Relaxed point defects in Ti4GeSi3 (P21/m)

Each is one defect in a periodic cell, named by the atoms that it adds and removes. Nearby atoms may have rearranged, and its site needn't be the most stable one. Unless it was free, the lattice is the bulk crystal's, which may come from another functional.

Ir in place of one Ti atom (Ge12IrSi36Ti47), relaxed in r2SCAN:
96
Lattice="10.0357 0 -0.004 0 10.948 0 10.0258 21.896 13.1292" pbc="T T T"
Si 3.234 0.912 0.295
Si 8.274 0.912 0.273
Si 3.218 4.569 0.3
Si 8.244 4.564 0.296
Si 3.218 8.204 0.3
Si 8.244 8.209 0.296
Ir 0.648 11.86 0.774
Ti 5.646 4.553 1.107
Ti 10.659 4.589 1.117
Ti 5.646 8.22 1.107
Ti 10.659 8.184 1.117
Ti 5.656 11.86 1.109
Ti 3.176 6.386 2.104
Ti 8.201 6.386 2.105
Ti 3.183 10.026 2.1
Ti 8.201 10.039 2.097
Ti 3.183 13.694 2.1
Ti 8.201 13.681 2.097
Ge 10.788 10.102 2.902
Ge 10.788 13.619 2.902
Ge 5.784 6.386 2.974
Ge 10.808 6.386 2.991
Ge 5.782 10.039 2.978
Ge 5.782 13.682 2.978
Si 4.239 8.211 3.595
Si 9.282 8.221 3.584
Si 4.224 11.86 3.6
Si 9.219 11.86 3.632
Si 4.239 15.509 3.595
Si 9.282 15.499 3.584
Ti 6.892 8.215 4.477
Ti 11.89 8.225 4.487
Ti 6.855 11.86 4.503
Ti 11.901 11.86 4.529
Ti 6.892 15.505 4.477
Ti 11.89 15.496 4.487
Ti 4.369 10.039 5.428
Ti 9.4 10.037 5.422
Ti 4.369 13.681 5.428
Ti 9.4 13.684 5.422
Ti 4.359 17.334 5.418
Ti 9.383 17.334 5.419
Si 6.8 13.687 6.291
Si 11.817 13.689 6.294
Si 6.793 17.334 6.279
Si 11.814 17.334 6.282
Si 6.8 20.982 6.291
Si 11.817 20.98 6.294
Si 8.245 11.86 6.848
Si 8.247 15.511 6.839
Si 13.265 15.512 6.843
Si 8.247 19.158 6.839
Si 13.265 19.157 6.843
Si 13.261 11.86 6.853
Ti 10.677 15.512 7.709
Ti 15.695 15.51 7.712
Ti 10.677 19.157 7.709
Ti 15.695 19.158 7.712
Ti 10.676 22.808 7.699
Ti 15.695 22.808 7.72
Ti 8.163 17.334 8.637
Ti 13.194 17.334 8.64
Ti 8.164 20.979 8.647
Ti 8.164 24.638 8.647
Ti 13.189 20.981 8.65
Ti 13.189 24.636 8.65
Si 10.817 17.334 9.546
Si 15.821 17.334 9.545
Si 10.802 20.984 9.533
Si 15.819 20.983 9.548
Si 10.802 24.632 9.533
Si 15.819 24.634 9.548
Ge 9.262 19.147 10.14
Ge 9.255 22.808 10.144
Ge 9.262 26.469 10.14
Ge 14.277 19.16 10.164
Ge 14.272 22.808 10.161
Ge 14.277 26.457 10.164
Ti 11.86 19.17 11.041
Ti 16.889 19.162 11.038
Ti 11.848 22.808 11.029
Ti 16.892 22.808 11.039
Ti 11.86 26.446 11.041
Ti 16.889 26.454 11.038
Ti 9.381 20.955 11.991
Ti 14.393 20.992 12.037
Ti 14.393 24.624 12.037
Ti 9.381 24.662 11.991
Ti 9.398 28.282 12.023
Ti 14.424 28.282 12.028
Si 16.843 24.625 12.84
Si 11.824 28.282 12.837
Si 16.838 28.282 12.846
Si 16.843 31.94 12.84
Si 11.812 24.65 12.856
Si 11.812 31.914 12.856

Ir in place of one Ge atom (Ge11IrSi36Ti48), relaxed in r2SCAN:
96
Lattice="10.0357 0 -0.004 0 10.948 0 10.0258 21.896 13.1292" pbc="T T T"
Si 3.235 0.914 0.301
Si 8.248 0.914 0.295
Si 3.23 4.556 0.294
Si 8.243 4.564 0.294
Si 3.23 8.219 0.294
Si 8.243 8.212 0.294
Ti 5.647 4.56 1.119
Ti 10.668 4.565 1.104
Ti 5.647 8.216 1.119
Ti 10.668 8.211 1.104
Ti 5.656 11.862 1.126
Ti 10.664 11.862 1.108
Ti 3.182 6.388 2.103
Ti 8.201 6.388 2.099
Ti 3.182 10.038 2.113
Ti 8.199 10.038 2.102
Ti 3.182 13.686 2.113
Ti 8.199 13.685 2.102
Ge 5.783 6.388 2.973
Ge 10.804 6.388 2.969
Ge 5.786 10.036 2.981
Ge 10.803 10.037 2.968
Ge 5.786 13.688 2.981
Ge 10.803 13.687 2.968
Si 4.245 8.213 3.592
Si 9.263 8.211 3.586
Si 4.249 11.862 3.597
Si 9.261 11.862 3.593
Si 4.245 15.511 3.592
Si 9.263 15.513 3.586
Ti 6.879 8.206 4.482
Ti 11.894 8.213 4.477
Ti 6.878 11.862 4.484
Ti 11.899 11.862 4.476
Ti 6.879 15.517 4.482
Ti 11.894 15.511 4.477
Ti 4.367 10.04 5.426
Ti 9.389 10.033 5.414
Ti 4.367 13.684 5.426
Ti 9.389 13.691 5.414
Ti 4.367 17.336 5.411
Ti 9.381 17.336 5.417
Si 6.801 13.694 6.279
Si 11.814 13.685 6.28
Si 6.791 17.336 6.287
Si 11.81 17.336 6.276
Si 6.801 20.978 6.279
Si 11.814 20.987 6.28
Si 8.254 11.862 6.839
Si 8.244 15.513 6.846
Si 13.26 15.518 6.834
Si 8.244 19.159 6.846
Si 13.26 19.154 6.834
Si 13.254 11.862 6.854
Ti 10.673 15.514 7.7
Ti 15.686 15.516 7.708
Ti 10.673 19.158 7.7
Ti 15.686 19.156 7.708
Ti 10.673 22.81 7.696
Ti 15.719 22.81 7.68
Ti 8.162 17.336 8.649
Ti 13.179 17.336 8.643
Ti 8.165 20.988 8.646
Ti 8.164 24.632 8.646
Ti 13.186 20.966 8.661
Ti 13.186 24.653 8.661
Si 10.798 17.336 9.54
Si 15.815 17.336 9.546
Si 10.792 20.98 9.539
Si 10.792 24.639 9.539
Si 15.801 20.995 9.553
Si 15.801 24.624 9.553
Ge 9.268 22.81 10.15
Ir 14.303 22.81 10.065
Ge 14.281 19.139 10.159
Ge 9.254 19.158 10.161
Ge 9.254 26.462 10.161
Ge 14.281 26.481 10.159
Ti 11.869 19.157 11.034
Ti 16.877 19.16 11.037
Ti 11.958 22.81 10.977
Ti 16.9 22.81 11.028
Ti 11.869 26.462 11.034
Ti 16.877 26.46 11.037
Ti 9.401 20.984 12.031
Ti 14.427 21.01 11.989
Ti 9.401 24.636 12.031
Ti 14.427 24.609 11.989
Ti 9.406 28.284 12.03
Ti 14.424 28.284 12.028
Si 11.831 24.631 12.839
Si 16.847 24.632 12.838
Si 11.834 28.284 12.846
Si 16.84 28.284 12.844
Si 11.831 31.937 12.839
Si 16.847 31.935 12.838

Ir in place of one Si atom (Ge12IrSi35Ti48), relaxed in r2SCAN:
96
Lattice="10.0357 0 -0.004 0 10.948 0 10.0258 21.896 13.1292" pbc="T T T"
Si 3.214 0.914 0.318
Si 8.246 0.914 0.285
Si 3.217 4.577 0.272
Si 8.239 4.566 0.289
Si 3.217 8.199 0.272
Si 8.239 8.21 0.289
Ti 5.636 4.575 1.102
Ti 10.662 4.567 1.093
Ti 5.636 8.201 1.102
Ti 10.662 8.209 1.093
Ti 5.674 11.862 1.092
Ti 10.658 11.862 1.091
Ti 3.178 6.388 2.095
Ti 8.198 6.388 2.099
Ti 3.18 9.98 2.102
Ti 8.205 10.036 2.093
Ti 3.181 13.743 2.102
Ti 8.205 13.688 2.093
Ge 5.787 6.388 2.978
Ge 10.805 6.388 2.971
Ge 5.795 10.019 2.975
Ge 10.799 10.035 2.972
Ge 5.795 13.704 2.975
Ge 10.799 13.689 2.972
Ir 4.215 11.862 3.506
Si 4.251 8.188 3.596
Si 9.262 8.209 3.591
Si 9.261 11.862 3.575
Si 4.252 15.536 3.596
Si 9.262 15.514 3.591
Ti 6.88 8.206 4.493
Ti 11.904 8.206 4.49
Ti 6.885 11.862 4.469
Ti 11.956 11.862 4.456
Ti 6.88 15.518 4.493
Ti 11.904 15.517 4.49
Ti 4.376 10.039 5.408
Ti 9.386 10.036 5.424
Ti 4.376 13.684 5.408
Ti 9.386 13.687 5.424
Ti 4.374 17.336 5.432
Ti 9.391 17.336 5.425
Si 6.803 13.684 6.285
Si 11.822 13.688 6.295
Si 6.798 17.336 6.297
Si 11.825 17.336 6.296
Si 6.803 20.988 6.285
Si 11.822 20.984 6.295
Si 8.253 11.862 6.844
Si 8.251 15.511 6.847
Si 8.251 19.161 6.847
Si 13.274 11.862 6.853
Si 13.272 15.509 6.853
Si 13.271 19.163 6.853
Ti 10.68 15.515 7.712
Ti 15.7 15.508 7.718
Ti 10.68 19.157 7.712
Ti 15.7 19.164 7.717
Ti 10.674 22.81 7.714
Ti 15.701 22.81 7.723
Ti 8.17 17.336 8.648
Ti 8.166 20.987 8.648
Ti 8.166 24.632 8.648
Ti 13.186 17.336 8.653
Ti 13.184 20.988 8.659
Ti 13.184 24.632 8.659
Si 10.799 17.336 9.54
Si 15.817 17.336 9.537
Si 10.799 20.986 9.539
Si 15.819 20.986 9.545
Si 10.799 24.634 9.539
Si 15.819 24.634 9.545
Ge 9.259 19.16 10.156
Ge 14.279 19.163 10.157
Ge 9.258 22.81 10.162
Ge 14.281 22.81 10.163
Ge 9.259 26.459 10.156
Ge 14.28 26.457 10.157
Ti 11.862 19.162 11.021
Ti 16.883 19.156 11.025
Ti 11.867 22.81 11.026
Ti 16.881 22.81 11.03
Ti 11.862 26.458 11.021
Ti 16.883 26.463 11.025
Ti 9.403 20.982 12.02
Ti 14.417 20.989 12.027
Ti 9.403 24.638 12.02
Ti 14.417 24.63 12.027
Ti 9.393 28.284 12.018
Ti 14.419 28.284 12.007
Si 11.824 24.633 12.834
Si 16.844 24.641 12.83
Si 11.813 28.284 12.823
Si 16.838 28.284 12.832
Si 11.824 31.934 12.834
Si 16.844 31.926 12.83

Sb in place of one Ti atom (Ge12SbSi36Ti47), relaxed in r2SCAN:
96
Lattice="10.0357 0 -0.004 0 10.948 0 10.0258 21.896 13.1292" pbc="T T T"
Si 7.969 0.912 0.188
Si 3.234 0.912 0.251
Si 3.254 4.591 0.277
Si 8.261 4.56 0.303
Si 3.254 8.181 0.277
Si 8.261 8.213 0.303
Sb 10.357 11.86 0.867
Ti 5.656 4.579 1.121
Ti 10.694 4.599 1.123
Ti 5.656 8.194 1.121
Ti 10.694 8.173 1.123
Ti 5.596 11.86 1.076
Ti 3.185 6.386 2.108
Ti 8.208 6.386 2.108
Ti 3.19 9.995 2.087
Ti 8.207 10.063 2.09
Ti 3.19 13.726 2.087
Ti 8.207 13.658 2.09
Ge 5.799 6.386 2.994
Ge 10.81 6.386 3.007
Ge 5.787 10.048 2.967
Ge 10.82 10.018 3.025
Ge 5.787 13.673 2.967
Ge 10.82 13.703 3.025
Si 4.254 8.212 3.598
Si 9.274 8.215 3.597
Si 4.207 11.86 3.581
Si 4.254 15.509 3.598
Si 9.274 15.506 3.597
Si 9.246 11.86 3.678
Ti 6.89 8.221 4.486
Ti 11.908 8.184 4.516
Ti 6.864 11.86 4.506
Ti 11.891 11.86 4.539
Ti 6.89 15.5 4.486
Ti 11.908 15.537 4.516
Ti 4.373 10.04 5.427
Ti 4.373 13.68 5.427
Ti 4.373 17.334 5.431
Ti 9.393 17.334 5.437
Ti 9.392 10.023 5.46
Ti 9.392 13.698 5.46
Si 6.803 13.686 6.297
Si 11.825 13.693 6.302
Si 6.805 17.334 6.281
Si 11.825 17.334 6.309
Si 6.803 20.983 6.297
Si 11.825 20.976 6.302
Si 8.247 11.86 6.866
Si 13.266 11.86 6.854
Si 8.249 15.515 6.853
Si 13.275 15.509 6.852
Si 8.249 19.154 6.853
Si 13.275 19.159 6.852
Ti 10.681 15.509 7.709
Ti 15.704 15.515 7.702
Ti 10.681 19.16 7.709
Ti 15.704 19.154 7.702
Ti 10.685 22.808 7.714
Ti 15.697 22.808 7.709
Ti 8.171 17.334 8.648
Ti 13.193 17.334 8.646
Ti 8.167 20.972 8.656
Ti 13.187 20.982 8.651
Ti 8.167 24.644 8.656
Ti 13.187 24.635 8.651
Si 10.804 17.334 9.523
Si 15.828 17.334 9.523
Si 10.802 20.975 9.54
Si 15.819 20.975 9.528
Si 10.802 24.641 9.54
Si 15.819 24.641 9.528
Ge 14.293 19.15 10.14
Ge 9.258 22.808 10.143
Ge 14.278 22.808 10.145
Ge 14.293 26.466 10.14
Ge 9.275 19.151 10.158
Ge 9.275 26.466 10.158
Ti 11.888 19.128 11.003
Ti 16.896 19.139 11.014
Ti 11.872 22.808 10.999
Ti 16.859 22.808 11
Ti 11.888 26.488 11.003
Ti 16.896 26.477 11.014
Ti 9.374 20.977 12.007
Ti 14.404 20.973 11.988
Ti 9.374 24.639 12.007
Ti 14.404 24.644 11.988
Ti 9.409 28.282 12.026
Ti 14.446 28.282 12.006
Si 11.856 24.702 12.808
Si 16.78 24.692 12.808
Si 11.837 28.282 12.821
Si 16.861 28.282 12.843
Si 11.856 31.863 12.808
Si 16.78 31.873 12.808

Sb in place of one Ge atom (Ge11SbSi36Ti48), relaxed in r2SCAN:
96
Lattice="10.0357 0 -0.004 0 10.948 0 10.0258 21.896 13.1292" pbc="T T T"
Si 3.214 0.912 0.306
Si 8.241 0.912 0.292
Si 3.209 4.581 0.321
Si 8.242 4.564 0.295
Si 3.209 8.191 0.321
Si 8.242 8.209 0.295
Ti 5.644 4.561 1.106
Ti 10.657 4.567 1.11
Ti 5.644 8.212 1.106
Ti 10.657 8.206 1.11
Ti 5.645 11.86 1.104
Ti 10.66 11.86 1.106
Ti 3.172 6.386 2.12
Ti 8.194 6.386 2.103
Ti 3.175 10.035 2.109
Ti 8.195 10.036 2.099
Ti 3.175 13.686 2.109
Ti 8.195 13.685 2.099
Ge 5.782 6.386 2.971
Ge 10.795 6.386 2.972
Ge 5.784 10.038 2.972
Ge 10.798 10.037 2.97
Ge 5.784 13.683 2.972
Ge 10.798 13.684 2.97
Si 4.246 8.214 3.589
Si 9.259 8.213 3.585
Si 4.244 11.86 3.589
Si 9.26 11.86 3.585
Si 4.246 15.507 3.589
Si 9.259 15.508 3.585
Ti 6.879 8.213 4.476
Ti 11.893 8.21 4.468
Ti 6.878 11.86 4.481
Ti 11.897 11.86 4.476
Ti 6.879 15.508 4.476
Ti 11.893 15.511 4.468
Ti 4.367 10.037 5.421
Ti 9.382 10.035 5.415
Ti 4.367 13.683 5.421
Ti 9.382 13.686 5.415
Ti 4.372 17.334 5.409
Ti 9.381 17.334 5.409
Si 6.799 13.689 6.28
Si 11.812 13.688 6.269
Si 6.804 17.334 6.269
Si 11.805 17.334 6.267
Si 6.799 20.98 6.28
Si 11.812 20.98 6.269
Si 8.248 11.86 6.834
Si 13.26 11.86 6.839
Si 8.25 15.514 6.832
Si 13.262 15.527 6.808
Si 13.262 19.142 6.808
Si 8.25 19.154 6.832
Ti 10.679 15.512 7.7
Ti 15.689 15.529 7.684
Ti 15.689 19.139 7.684
Ti 10.679 19.157 7.7
Ti 10.676 22.808 7.702
Ti 15.702 22.808 7.699
Ti 8.17 17.334 8.638
Ti 13.187 17.334 8.63
Ti 13.165 20.912 8.595
Ti 8.197 20.976 8.624
Ti 8.197 24.641 8.624
Ti 13.165 24.704 8.595
Si 10.806 17.334 9.538
Si 15.823 17.334 9.533
Si 15.888 20.919 9.501
Si 10.804 20.98 9.54
Si 10.804 24.637 9.54
Si 15.888 24.698 9.501
Ge 9.244 22.808 10.145
Ge 9.264 19.156 10.155
Ge 14.283 19.15 10.157
Sb 14.22 22.808 10.185
Ge 9.264 26.461 10.155
Ge 14.283 26.466 10.157
Ti 16.892 19.142 11.035
Ti 11.869 19.152 11.038
Ti 16.895 22.808 11.024
Ti 11.869 26.465 11.038
Ti 16.892 26.474 11.035
Ti 11.756 22.808 11.098
Ti 9.4 20.982 12.025
Ti 9.4 24.635 12.025
Ti 9.397 28.282 12.026
Ti 14.416 28.282 12.034
Ti 14.426 20.914 12.092
Ti 14.426 24.702 12.092
Si 16.85 24.635 12.839
Si 11.812 28.282 12.843
Si 16.841 28.282 12.848
Si 16.85 31.93 12.839
Si 11.822 24.648 12.86
Si 11.822 31.917 12.86

Sb in place of one Si atom (Ge12SbSi35Ti48), relaxed in r2SCAN:
96
Lattice="10.0357 0 -0.004 0 10.948 0 10.0258 21.896 13.1292" pbc="T T T"
Si 3.221 4.587 0.245
Si 3.221 8.189 0.245
Si 3.221 0.914 0.291
Si 8.244 0.914 0.279
Si 8.246 4.568 0.278
Si 8.246 8.208 0.278
Ti 5.639 4.587 1.075
Ti 10.671 4.565 1.094
Ti 5.639 8.188 1.075
Ti 10.67 8.21 1.094
Ti 5.659 11.861 1.097
Ti 10.666 11.862 1.096
Ti 3.166 9.94 2.034
Ti 3.166 13.785 2.034
Ti 3.186 6.388 2.08
Ti 8.205 6.388 2.089
Ti 8.236 10.031 2.074
Ti 8.236 13.693 2.074
Ge 5.869 9.952 2.928
Ge 5.869 13.771 2.927
Ge 5.794 6.387 2.966
Ge 10.812 6.388 2.968
Ge 10.818 10.033 2.971
Ge 10.818 13.691 2.971
Si 4.252 8.198 3.594
Si 9.27 8.21 3.585
Sb 4.152 11.862 3.639
Si 9.25 11.862 3.577
Si 4.252 15.526 3.594
Si 9.27 15.514 3.585
Ti 6.891 8.192 4.496
Ti 11.904 8.204 4.494
Ti 6.894 11.862 4.476
Ti 6.891 15.531 4.496
Ti 11.903 15.52 4.494
Ti 11.738 11.862 4.583
Ti 9.389 10.034 5.42
Ti 9.389 13.689 5.419
Ti 4.371 17.336 5.439
Ti 9.387 17.336 5.421
Ti 4.383 9.941 5.51
Ti 4.383 13.783 5.51
Si 6.81 13.688 6.288
Si 11.815 13.708 6.316
Si 6.803 17.336 6.303
Si 11.803 17.336 6.294
Si 6.81 20.984 6.288
Si 11.816 20.964 6.316
Si 8.25 11.862 6.844
Si 13.256 11.862 6.858
Si 8.253 15.513 6.852
Si 13.249 15.538 6.881
Si 13.249 19.134 6.882
Si 8.253 19.158 6.852
Ti 10.67 15.519 7.72
Ti 15.696 15.511 7.705
Ti 10.67 19.152 7.72
Ti 15.696 19.161 7.705
Ti 10.674 22.81 7.715
Ti 15.696 22.81 7.703
Ti 8.168 20.986 8.648
Ti 8.168 24.634 8.648
Ti 8.167 17.336 8.655
Ti 13.176 17.336 8.673
Ti 13.182 20.985 8.657
Ti 13.183 24.634 8.657
Si 10.792 17.336 9.546
Si 15.818 17.336 9.537
Si 10.798 20.986 9.541
Si 15.822 20.988 9.537
Si 10.798 24.633 9.541
Si 15.822 24.632 9.537
Ge 9.259 19.164 10.157
Ge 14.285 19.166 10.154
Ge 9.261 22.81 10.156
Ge 14.282 22.81 10.155
Ge 9.259 26.456 10.157
Ge 14.285 26.454 10.154
Ti 11.865 19.159 11.014
Ti 16.887 19.163 11.02
Ti 11.87 22.81 11.025
Ti 16.887 22.809 11.025
Ti 11.865 26.46 11.014
Ti 16.887 26.456 11.02
Ti 9.4 20.985 12.021
Ti 14.42 20.987 12.022
Ti 9.401 24.634 12.021
Ti 14.419 24.632 12.022
Ti 9.395 28.284 12.013
Ti 14.427 28.284 12.003
Si 11.824 24.639 12.821
Si 16.845 24.638 12.829
Si 11.81 28.284 12.816
Si 16.852 28.284 12.815
Si 11.824 31.929 12.821
Si 16.845 31.93 12.829

Au in place of one Ti atom (AuGe12Si36Ti47), relaxed in r2SCAN:
96
Lattice="10.0357 0 -0.004 0 10.948 0 10.0258 21.896 13.1292" pbc="T T T"
Si 8.133 0.912 0.248
Si 3.266 0.912 0.291
Si 3.236 4.58 0.293
Si 8.256 4.565 0.302
Si 3.236 8.193 0.293
Si 8.256 8.208 0.302
Au 10.524 11.86 0.735
Ti 5.654 4.564 1.113
Ti 10.675 4.57 1.123
Ti 5.654 8.209 1.113
Ti 10.675 8.202 1.123
Ti 5.648 11.86 1.098
Ti 3.177 6.386 2.105
Ti 8.202 6.386 2.108
Ti 3.173 10.026 2.09
Ti 8.198 10.039 2.107
Ti 3.173 13.695 2.09
Ti 8.198 13.682 2.107
Ge 5.787 6.386 2.983
Ge 10.805 6.386 2.992
Ge 5.781 10.042 2.975
Ge 10.779 10.063 2.973
Ge 5.781 13.678 2.975
Ge 10.779 13.658 2.973
Si 4.238 8.215 3.591
Si 9.279 8.214 3.599
Si 4.216 11.86 3.595
Si 9.222 11.86 3.648
Si 4.238 15.506 3.591
Si 9.279 15.507 3.599
Ti 6.887 8.219 4.481
Ti 11.894 8.205 4.501
Ti 6.855 11.86 4.51
Ti 11.893 11.86 4.531
Ti 6.887 15.501 4.481
Ti 11.894 15.515 4.501
Ti 4.369 10.038 5.427
Ti 9.391 10.031 5.446
Ti 4.369 13.683 5.427
Ti 9.391 13.69 5.446
Ti 4.364 17.334 5.42
Ti 9.386 17.334 5.431
Si 6.798 13.686 6.297
Si 11.821 13.689 6.297
Si 6.796 17.334 6.278
Si 11.818 17.334 6.296
Si 6.798 20.983 6.297
Si 11.821 20.979 6.297
Si 8.244 15.512 6.846
Si 13.269 15.511 6.848
Si 8.244 19.157 6.846
Si 13.269 19.158 6.848
Si 8.243 11.86 6.861
Si 13.263 11.86 6.852
Ti 10.676 15.51 7.705
Ti 15.699 15.512 7.71
Ti 10.676 19.159 7.705
Ti 15.699 19.156 7.71
Ti 10.679 22.808 7.706
Ti 15.694 22.808 7.72
Ti 8.166 17.334 8.637
Ti 13.199 17.334 8.646
Ti 8.166 20.976 8.654
Ti 13.192 20.983 8.652
Ti 8.166 24.641 8.654
Ti 13.192 24.634 8.652
Si 10.816 17.334 9.527
Si 15.829 17.334 9.538
Si 10.801 20.978 9.529
Si 15.821 20.982 9.545
Si 10.801 24.639 9.529
Si 15.821 24.635 9.545
Ge 9.271 19.142 10.138
Ge 9.258 22.808 10.148
Ge 9.271 26.475 10.138
Ge 14.291 19.156 10.155
Ge 14.274 22.808 10.162
Ge 14.291 26.461 10.155
Ti 11.879 19.143 11.016
Ti 16.9 19.155 11.032
Ti 11.857 22.808 11.009
Ti 16.884 22.808 11.034
Ti 11.879 26.473 11.016
Ti 16.9 26.462 11.032
Ti 9.376 20.944 11.975
Ti 14.405 20.98 12.019
Ti 14.405 24.637 12.019
Ti 9.376 24.672 11.975
Ti 9.405 28.282 12.019
Ti 14.433 28.282 12.019
Si 11.849 24.677 12.821
Si 16.825 24.654 12.831
Si 11.829 28.282 12.835
Si 16.85 28.282 12.846
Si 11.849 31.887 12.821
Si 16.825 31.911 12.831

Au in place of one Ge atom (AuGe11Si36Ti48), relaxed in r2SCAN:
96
Lattice="10.0357 0 -0.004 0 10.948 0 10.0258 21.896 13.1292" pbc="T T T"
Si 3.234 0.912 0.278
Si 8.245 0.912 0.295
Si 3.219 4.569 0.31
Si 8.24 4.562 0.292
Si 3.219 8.204 0.31
Si 8.24 8.211 0.292
Ti 5.646 4.562 1.115
Ti 10.661 4.566 1.107
Ti 5.646 8.21 1.115
Ti 10.661 8.207 1.107
Ti 5.651 11.86 1.11
Ti 10.664 11.86 1.112
Ti 3.177 6.386 2.11
Ti 8.197 6.386 2.1
Ti 3.179 10.041 2.106
Ti 8.201 10.035 2.1
Ti 3.179 13.68 2.106
Ti 8.201 13.686 2.1
Ge 5.78 6.386 2.973
Ge 10.799 6.386 2.969
Ge 5.787 10.036 2.975
Ge 10.802 10.035 2.968
Ge 5.787 13.685 2.975
Ge 10.802 13.686 2.968
Si 4.244 8.215 3.589
Si 9.26 8.21 3.586
Si 4.248 11.86 3.587
Si 9.264 11.86 3.589
Si 4.244 15.506 3.589
Si 9.26 15.511 3.586
Ti 6.877 8.207 4.48
Ti 11.891 8.209 4.472
Ti 6.882 11.86 4.479
Ti 11.9 11.86 4.475
Ti 6.877 15.514 4.48
Ti 11.891 15.512 4.472
Ti 4.365 10.042 5.419
Ti 9.387 10.031 5.412
Ti 4.365 13.678 5.419
Ti 9.387 13.69 5.412
Ti 4.364 17.334 5.408
Ti 9.377 17.334 5.414
Si 6.802 13.691 6.274
Si 11.816 13.683 6.274
Si 6.791 17.334 6.285
Si 11.807 17.334 6.272
Si 6.802 20.978 6.274
Si 11.816 20.985 6.274
Si 8.251 11.86 6.834
Si 8.245 15.512 6.842
Si 13.261 15.521 6.819
Si 13.261 19.148 6.819
Si 8.245 19.156 6.842
Si 13.265 11.86 6.867
Ti 10.678 15.511 7.701
Ti 15.687 15.508 7.704
Ti 10.678 19.158 7.701
Ti 15.687 19.16 7.704
Ti 10.674 22.808 7.701
Ti 15.724 22.808 7.653
Ti 8.16 17.334 8.646
Ti 13.183 17.334 8.632
Ti 13.153 20.928 8.619
Ti 8.166 20.981 8.639
Ti 8.166 24.635 8.639
Ti 13.153 24.688 8.619
Si 10.799 17.334 9.54
Si 15.81 17.334 9.54
Si 10.792 20.98 9.54
Si 15.811 20.985 9.549
Si 10.792 24.636 9.54
Si 15.811 24.632 9.549
Ge 9.264 22.808 10.144
Au 14.31 22.808 10.116
Ge 9.255 19.158 10.157
Ge 14.28 19.153 10.151
Ge 9.255 26.458 10.157
Ge 14.28 26.463 10.151
Ti 11.869 19.16 11.031
Ti 16.877 19.155 11.034
Ti 11.831 22.808 11.042
Ti 16.94 22.808 11.039
Ti 11.869 26.457 11.031
Ti 16.877 26.462 11.034
Ti 9.399 20.986 12.026
Ti 9.399 24.631 12.026
Ti 9.397 28.282 12.027
Ti 14.417 28.282 12.026
Ti 14.423 20.939 12.056
Ti 14.423 24.677 12.056
Si 11.825 24.636 12.846
Si 16.846 24.633 12.838
Si 11.822 28.282 12.84
Si 16.839 28.282 12.843
Si 11.825 31.928 12.846
Si 16.846 31.931 12.838

Au in place of one Si atom (AuGe12Si35Ti48), relaxed in r2SCAN:
96
Lattice="10.0357 0 -0.004 0 10.948 0 10.0258 21.896 13.1292" pbc="T T T"
Si 3.226 0.912 0.325
Si 8.244 0.912 0.281
Si 3.218 4.582 0.252
Si 8.239 4.565 0.287
Si 3.218 8.191 0.252
Si 8.239 8.208 0.287
Ti 5.635 4.567 1.097
Ti 10.667 4.564 1.093
Ti 5.635 8.206 1.097
Ti 10.667 8.209 1.093
Ti 5.677 11.86 1.067
Ti 10.662 11.86 1.094
Ti 3.154 9.946 2.049
Ti 3.154 13.775 2.049
Ti 3.181 6.386 2.08
Ti 8.195 6.386 2.096
Ti 8.205 10.031 2.088
Ti 8.205 13.689 2.088
Ge 5.779 6.386 2.973
Ge 10.804 6.386 2.97
Ge 5.795 10.012 2.974
Ge 10.804 10.033 2.971
Ge 5.795 13.708 2.974
Ge 10.804 13.687 2.971
Si 4.249 8.203 3.587
Si 9.263 8.21 3.585
Au 4.219 11.86 3.575
Si 9.263 11.86 3.572
Si 4.249 15.518 3.587
Si 9.263 15.511 3.585
Ti 6.878 8.201 4.491
Ti 11.904 8.208 4.488
Ti 6.929 11.86 4.478
Ti 11.807 11.86 4.534
Ti 6.878 15.52 4.491
Ti 11.904 15.512 4.488
Ti 9.386 10.038 5.419
Ti 9.386 13.682 5.419
Ti 4.369 17.334 5.43
Ti 9.383 17.334 5.421
Ti 4.376 9.962 5.481
Ti 4.376 13.759 5.481
Si 6.804 13.684 6.285
Si 11.817 13.696 6.304
Si 6.798 17.334 6.297
Si 11.811 17.334 6.291
Si 6.804 20.984 6.285
Si 11.817 20.973 6.304
Si 8.251 11.86 6.845
Si 13.273 11.86 6.829
Si 8.248 15.51 6.846
Si 8.248 19.159 6.846
Si 13.26 15.525 6.872
Si 13.26 19.143 6.872
Ti 10.673 15.516 7.717
Ti 15.699 15.511 7.713
Ti 10.673 19.153 7.717
Ti 15.699 19.158 7.713
Ti 10.675 22.808 7.718
Ti 15.698 22.808 7.706
Ti 8.166 17.334 8.649
Ti 8.169 20.984 8.647
Ti 8.169 24.633 8.647
Ti 13.178 17.334 8.663
Ti 13.181 20.99 8.652
Ti 13.181 24.627 8.652
Si 10.793 17.334 9.542
Si 15.814 17.334 9.537
Si 10.798 20.984 9.539
Si 15.821 20.986 9.539
Si 10.798 24.633 9.539
Si 15.821 24.631 9.539
Ge 9.256 19.159 10.156
Ge 14.28 19.165 10.151
Ge 9.261 22.808 10.159
Ge 14.282 22.808 10.151
Ge 9.256 26.457 10.156
Ge 14.28 26.451 10.151
Ti 11.86 19.158 11.016
Ti 16.881 19.156 11.024
Ti 11.869 22.808 11.024
Ti 16.886 22.808 11.024
Ti 11.86 26.458 11.016
Ti 16.881 26.461 11.024
Ti 9.401 20.98 12.018
Ti 14.416 20.991 12.017
Ti 9.401 24.637 12.018
Ti 14.416 24.626 12.017
Ti 9.388 28.282 12.016
Ti 14.417 28.282 11.999
Si 11.827 24.632 12.826
Si 16.844 24.638 12.826
Si 11.81 28.282 12.818
Si 16.836 28.282 12.83
Si 11.827 31.933 12.826
Si 16.844 31.927 12.826
